Relaxed crystal structures

CaRh6As4 (P-6m2), relaxed in PBE:
{"group": "P-6m2", "cell": {"a": 7.275, "c": 3.804}, "sites": [["Ca", "1a", 0, 0, 0], ["Rh", "3j", 0.5349, 0.4651, 0], ["Rh", "3k", 0.1999, 0.8001, 0.5], ["As", "1c", "1/3", "2/3", 0], ["As", "3k", 0.8111, 0.1889, 0.5]]}

CaRh2B2 (Fddd), relaxed in PBE:
{"group": "Fddd", "origin": 1, "cell": {"a": 5.946, "b": 9.268, "c": 10.576}, "sites": [["Ca", "8a", 0, 0, 0], ["Rh", "16g", 0, 0, 0.3697], ["B", "16f", 0, 0.3239, 0]]}

CaIr2B2 (Fddd), relaxed in PBE:
{"group": "Fddd", "origin": 1, "cell": {"a": 5.977, "b": 9.282, "c": 10.715}, "sites": [["Ca", "8a", 0, 0, 0], ["Ir", "16g", 0, 0, 0.3698], ["B", "16f", 0, 0.3222, 0]]}

CaIr4B4 (P42/n), relaxed in PBE:
{"group": "P4_2/n", "origin": 2, "cell": {"a": 7.628, "c": 3.99}, "sites": [["Ca", "2a", 0.25, 0.25, 0.25], ["Ir", "8g", 0.862, 0.0957, 0.1405], ["B", "8g", 0.9711, 0.0925, 0.64]]}

CaRu4B4 (P42/n), relaxed in PBE:
{"group": "P4_2/n", "origin": 2, "cell": {"a": 7.422, "c": 4.077}, "sites": [["Ca", "2a", 0.25, 0.25, 0.25], ["Ru", "8g", 0.8628, 0.1083, 0.1357], ["B", "8g", 0.9506, 0.0797, 0.6365]]}

CaMn2B6 (Immm), relaxed in PBE:
{"group": "Immm", "cell": {"a": 6.46, "b": 8.247, "c": 3.066}, "sites": [["Ca", "2a", 0, 0, 0], ["Mn", "4h", 0, 0.3425, 0.5], ["B", "4f", 0.1373, 0.5, 0], ["B", "8n", 0.2348, 0.3027, 0]]}

CaRu2Os2B4 (P-4), relaxed in PBE:
{"group": "P-4", "cell": {"a": 7.474, "c": 4.068}, "sites": [["Ca", "1a", 0, 0, 0], ["Ca", "1d", 0.5, 0.5, 0.5], ["Ru", "4h", 0.6116, 0.858, 0.8846], ["Os", "4h", 0.8876, 0.6432, 0.616], ["B", "4h", 0.7076, 0.8339, 0.3859], ["B", "4h", 0.7963, 0.6706, 0.1136]]}

CaNi4B (P6/mmm), relaxed in PBE:
{"group": "P6/mmm", "cell": {"a": 5.047, "c": 6.851}, "sites": [["Ca", "1a", 0, 0, 0], ["Ca", "1b", 0, 0, 0.5], ["Ni", "2c", "1/3", "2/3", 0], ["Ni", "6i", 0.5, 0, 0.2956], ["B", "2d", "1/3", "2/3", 0.5]]}

CaRu2Os2B4 (P-4m2), relaxed in PBE:
{"group": "P-4m2", "cell": {"a": 5.393, "c": 7.334}, "sites": [["Ca", "1d", 0, 0, 0.5], ["Ca", "1b", 0.5, 0.5, 0], ["Ru", "4j", 0.2439, 0, 0.8602], ["Os", "4k", 0.2526, 0.5, 0.6393], ["B", "4j", 0.3259, 0, 0.1486], ["B", "4k", 0.1748, 0.5, 0.3475]]}

CaRe2Ru2B4 (P-4), relaxed in PBE:
{"group": "P-4", "cell": {"a": 7.406, "c": 4.173}, "sites": [["Ca", "1a", 0, 0, 0], ["Ca", "1d", 0.5, 0.5, 0.5], ["Ru", "4h", 0.6167, 0.8596, 0.8726], ["Re", "4h", 0.8831, 0.6379, 0.6243], ["B", "4h", 0.6938, 0.8275, 0.3756], ["B", "4h", 0.8024, 0.6723, 0.1202]]}

CaFe2Os2B4 (P-4), relaxed in PBE:
{"group": "P-4", "cell": {"a": 7.237, "c": 4.003}, "sites": [["Ca", "1a", 0, 0, 0], ["Ca", "1d", 0.5, 0.5, 0.5], ["Fe", "4h", 0.6119, 0.8671, 0.8794], ["Os", "4h", 0.8747, 0.637, 0.6192], ["B", "4h", 0.6813, 0.8348, 0.3826], ["B", "4h", 0.7935, 0.6786, 0.1126]]}

CaReMnB6 (Imm2), relaxed in PBE:
{"group": "Imm2", "cell": {"a": 3.09, "b": 6.687, "c": 8.39}, "sites": [["Ca", "2a", 0, 0, 0], ["Re", "2b", 0, 0.5, 0.8381], ["Mn", "2b", 0, 0.5, 0.1587], ["B", "4d", 0, 0.1426, 0.5027], ["B", "4d", 0, 0.2485, 0.3083], ["B", "4d", 0, 0.2285, 0.6964]]}

CaReMnB6 (Imm2), no spin, relaxed in PBE:
{"group": "Imm2", "cell": {"a": 3.082, "b": 6.655, "c": 8.404}, "sites": [["Ca", "2a", 0, 0, 0], ["Re", "2b", 0, 0.5, 0.8374], ["Mn", "2b", 0, 0.5, 0.159], ["B", "4d", 0, 0.1414, 0.5021], ["B", "4d", 0, 0.2501, 0.3074], ["B", "4d", 0, 0.2296, 0.6945]]}

CaRu6B4 (P-6m2), relaxed in PBE:
{"group": "P-6m2", "cell": {"a": 7.161, "c": 2.919}, "sites": [["Ca", "1a", 0, 0, 0], ["Ru", "3j", 0.543, 0.457, 0], ["Ru", "3k", 0.2002, 0.7998, 0.5], ["B", "1c", "1/3", "2/3", 0], ["B", "3k", 0.8168, 0.1832, 0.5]]}

CaCo2Os2B4 (P-4), relaxed in PBE:
{"group": "P-4", "cell": {"a": 7.26, "c": 3.956}, "sites": [["Ca", "1a", 0, 0, 0], ["Ca", "1d", 0.5, 0.5, 0.5], ["Co", "4h", 0.6106, 0.8628, 0.8872], ["Os", "4h", 0.8757, 0.6364, 0.6143], ["B", "4h", 0.6834, 0.8378, 0.3872], ["B", "4h", 0.7887, 0.6768, 0.1097]]}

Ca2Rh5B4 (Fmmm), relaxed in PBE:
{"group": "Fmmm", "cell": {"a": 5.501, "b": 9.833, "c": 11.247}, "sites": [["Ca", "8i", 0, 0, 0.143], ["Rh", "4b", 0, 0, 0.5], ["Rh", "8e", 0.25, 0.25, 0], ["Rh", "8f", 0.25, 0.25, 0.25], ["B", "16m", 0, 0.3386, 0.1302]]}
